Relaxed structures: P63/mmc Mg(0001) on Cmcm ScSi(010)

12 cells of Mg(0001) on 7 of ScSi(010), with [5-4-10] along [10-2]; the film is strained by +0.5% and −0.9% in the plane and +0.2% along its normal. The learned potential PET-MAD placed the film on the substrate, for up to three pairs of terminations. DFT then relaxed up to 6 Å on each side of the interface, with the rest of the substrate held and the rest of the film rigid, and the same atoms of each slab alone.

The interface (Mg60Sc42Si42), relaxed in r2SCAN+rVV10:
144
Lattice="-7.3257 3.986 0 -3.6629 -11.958 0 0 0 40.32" pbc="T T F"
Sc -10.08 -7.968 7.383
Sc -6.417 -7.968 7.383
Sc -2.754 -7.968 7.383
Sc -6.417 -3.982 7.383
Sc -2.754 -3.982 7.383
Sc -6.417 0.004 7.383
Sc -2.754 0.004 7.383
Si -4.584 -9.962 7.834
Si -8.247 -5.976 7.834
Si -4.584 -5.976 7.834
Si -8.247 -1.99 7.834
Si -4.584 -1.99 7.834
Si -0.921 -1.99 7.834
Si -4.584 1.996 7.834
Si -6.416 -9.964 9.425
Si -10.079 -5.978 9.425
Si -6.416 -5.978 9.425
Si -2.753 -5.978 9.425
Si -6.416 -1.992 9.425
Si -2.753 -1.992 9.425
Si -6.416 1.994 9.425
Sc -8.247 -7.972 10.021
Sc -4.584 -7.972 10.021
Sc -8.247 -3.986 10.021
Sc -4.584 -3.986 10.021
Sc -8.247 0 10.021
Sc -4.584 0 10.021
Sc -0.921 0 10.021
Sc -6.41 -9.965 12.178
Sc -10.073 -5.979 12.178
Sc -6.41 -5.979 12.178
Sc -2.747 -5.979 12.178
Sc -6.41 -1.993 12.178
Sc -2.747 -1.993 12.178
Sc -6.41 1.993 12.178
Si -8.241 -7.972 12.757
Si -4.579 -7.972 12.757
Si -8.241 -3.986 12.757
Si -4.579 -3.986 12.757
Si -8.241 0 12.757
Si -4.579 0 12.757
Si -0.916 0 12.757
Si -10.073 -7.972 14.351
Si -6.41 -7.972 14.351
Si -2.747 -7.972 14.351
Si -6.41 -3.986 14.351
Si -2.747 -3.986 14.351
Si -6.41 0 14.351
Si -2.747 0 14.351
Sc -4.579 -9.965 14.93
Sc -8.241 -5.979 14.93
Sc -4.579 -5.979 14.93
Sc -8.241 -1.993 14.93
Sc -4.579 -1.993 14.93
Sc -0.916 -1.993 14.93
Sc -4.579 1.993 14.93
Sc -10.068 -7.978 17.108
Sc -6.406 -7.976 17.131
Sc -2.747 -7.971 17.12
Sc -6.41 -3.987 17.108
Sc -2.746 -3.991 17.119
Sc -6.413 0 17.131
Sc -2.751 0.003 17.109
Si -4.588 -9.962 17.681
Si -8.231 -5.985 17.671
Si -4.563 -5.987 17.702
Si -8.255 -1.99 17.703
Si -4.584 -1.989 17.672
Si -0.904 -2 17.681
Si -4.577 1.989 17.711
Si -10.067 -5.982 19.242
Si -2.749 -1.992 19.247
Si -6.403 -9.968 19.319
Si -6.409 -5.987 19.276
Si -6.409 -1.989 19.276
Si -6.417 1.99 19.316
Si -2.749 -5.981 19.351
Sc -0.911 0 19.743
Sc -8.252 -7.962 19.849
Sc -8.226 -4 19.787
Sc -4.589 -3.97 19.776
Sc -4.56 -7.982 19.898
Sc -8.254 0.009 19.895
Sc -4.563 -0.013 19.857
Mg -10.004 -6.152 22.006
Mg -2.847 -1.873 22.025
Mg -6.768 -5.608 22.072
Mg -6.098 -2.437 22.067
Mg -5.876 -10.655 22.175
Mg -7.021 2.597 22.165
Mg -3.781 -4.884 22.583
Mg -9.107 -3.203 22.634
Mg -7.856 -8.446 22.864
Mg -4.784 -7.885 22.945
Mg -8.124 -0.224 22.937
Mg -5.067 0.373 22.884
Mg -3.955 -11.295 25.001
Mg -4.272 -2.965 25.09
Mg -8.263 -6.608 25.209
Mg -5.249 -5.978 25.237
Mg -7.298 -3.667 25.174
Mg -1.254 -2.313 25.217
Mg -6.149 -9.053 25.325
Mg -3.035 -8.364 25.325
Mg -2.208 -5.386 25.289
Mg -3.309 -0.039 25.278
Mg -5.573 2.281 25.267
Mg -6.418 -0.742 25.358
Mg -5.695 -10.771 27.858
Mg -7.832 -8.446 27.858
Mg -4.78 -7.782 27.858
Mg -9.969 -6.121 27.858
Mg -6.916 -5.457 27.858
Mg -3.864 -4.792 27.858
Mg -9.053 -3.132 27.858
Mg -6.001 -2.467 27.858
Mg -2.948 -1.803 27.858
Mg -8.137 -0.142 27.858
Mg -5.085 0.522 27.858
Mg -7.221 2.848 27.858
Mg -3.974 -11.336 30.457
Mg -6.11 -9.011 30.457
Mg -3.058 -8.347 30.457
Mg -8.247 -6.686 30.457
Mg -5.195 -6.022 30.457
Mg -2.142 -5.357 30.457
Mg -7.331 -3.697 30.457
Mg -4.279 -3.032 30.457
Mg -1.226 -2.368 30.457
Mg -6.415 -0.707 30.457
Mg -3.363 -0.043 30.457
Mg -5.5 2.282 30.457
Mg -5.696 -10.772 33.077
Mg -7.833 -8.447 33.077
Mg -4.78 -7.783 33.077
Mg -9.97 -6.122 33.077
Mg -6.917 -5.457 33.077
Mg -3.865 -4.793 33.077
Mg -9.054 -3.132 33.077
Mg -6.001 -2.468 33.077
Mg -2.949 -1.804 33.077
Mg -8.138 -0.143 33.077
Mg -5.086 0.522 33.077
Mg -7.222 2.847 33.077

The strained slab of P63/mmc Mg(0001) alone (Mg60), relaxed in r2SCAN+rVV10:
60
Lattice="-7.3257 3.986 0 -3.6629 -11.958 0 0 0 24" pbc="T T F"
Mg -5.692 -10.763 6.751
Mg -7.829 -8.437 6.751
Mg -4.776 -7.773 6.751
Mg -9.965 -6.112 6.751
Mg -6.913 -5.448 6.751
Mg -3.861 -4.784 6.751
Mg -9.05 -3.123 6.751
Mg -5.997 -2.458 6.751
Mg -2.945 -1.794 6.75
Mg -8.134 -0.133 6.75
Mg -5.082 0.531 6.75
Mg -7.218 2.856 6.75
Mg -3.996 -11.328 9.413
Mg -6.133 -9.002 9.413
Mg -3.08 -8.338 9.413
Mg -8.269 -6.677 9.413
Mg -5.217 -6.013 9.413
Mg -2.164 -5.348 9.413
Mg -7.354 -3.688 9.413
Mg -4.301 -3.023 9.413
Mg -1.249 -2.359 9.413
Mg -6.438 -0.698 9.413
Mg -3.386 -0.034 9.413
Mg -5.522 2.291 9.413
Mg -5.697 -10.764 11.998
Mg -7.833 -8.439 11.998
Mg -4.781 -7.775 11.998
Mg -9.97 -6.114 11.998
Mg -6.918 -5.449 11.998
Mg -3.865 -4.785 11.998
Mg -9.055 -3.124 11.998
Mg -6.002 -2.46 11.998
Mg -2.95 -1.796 11.998
Mg -8.139 -0.135 11.998
Mg -5.086 0.53 11.998
Mg -7.223 2.855 11.998
Mg -3.975 -11.329 14.597
Mg -6.112 -9.004 14.597
Mg -3.059 -8.339 14.597
Mg -8.248 -6.679 14.597
Mg -5.196 -6.014 14.597
Mg -2.144 -5.35 14.597
Mg -7.333 -3.689 14.597
Mg -4.28 -3.025 14.597
Mg -1.228 -2.36 14.597
Mg -6.417 -0.7 14.597
Mg -3.365 -0.035 14.597
Mg -5.501 2.29 14.597
Mg -5.698 -10.765 17.217
Mg -7.834 -8.44 17.217
Mg -4.782 -7.775 17.217
Mg -9.971 -6.114 17.217
Mg -6.919 -5.45 17.217
Mg -3.866 -4.786 17.217
Mg -9.055 -3.125 17.217
Mg -6.003 -2.461 17.217
Mg -2.95 -1.796 17.217
Mg -8.14 -0.135 17.217
Mg -5.087 0.529 17.217
Mg -7.224 2.854 17.217
